Relaxed structures: AlAs/In0.5Al0.125Ga0.375As on In0.375Al0.625As(001)

Each layer is strained to the substrate's lattice, and an alloy is one quasirandom cell.

A superlattice of the two layers (Al27As48Ga7In14), relaxed in r2SCAN:
96
Lattice="8.235 0 0 0 8.235 0 0 0 34.2556" pbc="T T T"
Al 4.134 4.134 0.733
Al 8.219 4.132 0.72
Al 4.134 8.219 0.721
Al 8.219 8.219 0.688
As 2.056 4.137 2.073
As 6.18 4.12 2.108
As 2.051 8.215 2.058
As 6.185 8.232 2.092
Al 2.056 2.056 3.421
Al 6.18 2.056 3.457
Al 2.056 6.179 3.455
Al 6.18 6.179 3.465
As 0.009 2.057 4.812
As 4.11 2.056 4.807
As 0.003 6.177 4.826
As 4.116 6.178 4.821
Al 0.004 0.002 6.184
Al 4.116 0.002 6.182
Al 0.004 4.114 6.183
Al 4.116 4.114 6.182
As 2.059 0 7.549
As 6.178 0.001 7.546
As 6.179 4.115 7.549
As 2.058 4.116 7.553
Al 2.057 2.056 8.915
Al 6.18 2.056 8.915
Al 2.057 6.179 8.916
Al 6.18 6.178 8.916
As 0.002 2.05 10.286
As 4.118 2.056 10.272
As 0.003 6.184 10.291
As 4.117 6.178 10.277
Al 4.116 0.003 11.643
Al 0.004 4.114 11.641
Al 4.116 4.114 11.634
Al 0.004 0.003 11.676
As 2.079 0.008 13.04
As 6.159 0.002 13.024
As 2.063 4.109 13.007
As 6.175 4.114 12.991
Al 2.079 2.073 14.411
Al 6.161 2.073 14.377
Al 2.077 6.162 14.377
Al 6.161 6.162 14.367
As 8.219 2.057 15.708
As 8.232 6.175 15.674
As 4.14 2.148 15.788
As 4.123 6.088 15.752
Al 4.135 4.136 17.239
In 8.21 4.132 17.284
In 4.138 8.219 17.279
In 8.207 8.216 17.285
As 2.175 4.119 18.682
As 2.056 0.007 18.819
As 6.052 4.202 18.77
As 6.171 8.141 18.906
In 2.102 2.108 20.331
In 6.136 2.096 20.328
In 2.095 6.135 20.323
Ga 6.133 6.128 20.297
As 8.122 6.069 21.728
As 4.229 6.176 21.845
As 0 2.169 21.854
As 4.12 2.058 21.975
Ga 8.192 4.159 23.25
Ga 4.15 4.155 23.26
Al 4.153 8.2 23.269
In 8.196 8.199 23.257
As 2.055 4.22 24.568
As 6.171 4.123 24.678
As 2.164 8.127 24.673
As 6.067 0.004 24.784
In 2.096 2.091 26.099
Ga 6.14 2.096 26.104
Ga 2.096 6.137 26.081
Ga 6.145 6.147 26.094
As 0.003 6.168 27.386
As 8.127 2.059 27.503
As 4.12 6.059 27.51
As 4.23 2.173 27.629
In 8.195 4.156 29.034
In 4.155 8.195 29.027
In 8.188 8.19 29.024
Al 4.158 4.157 29.061
As 2.152 4.123 30.449
As 2.053 0.003 30.535
As 6.084 4.24 30.585
As 6.173 8.12 30.668
In 2.076 2.087 32.071
In 6.161 2.083 32.072
In 2.073 6.157 32.075
Ga 6.161 6.159 32.119
As 0.001 2.075 33.646
As 4.201 6.172 33.603
As 8.15 6.157 33.57
As 4.119 2.064 33.681
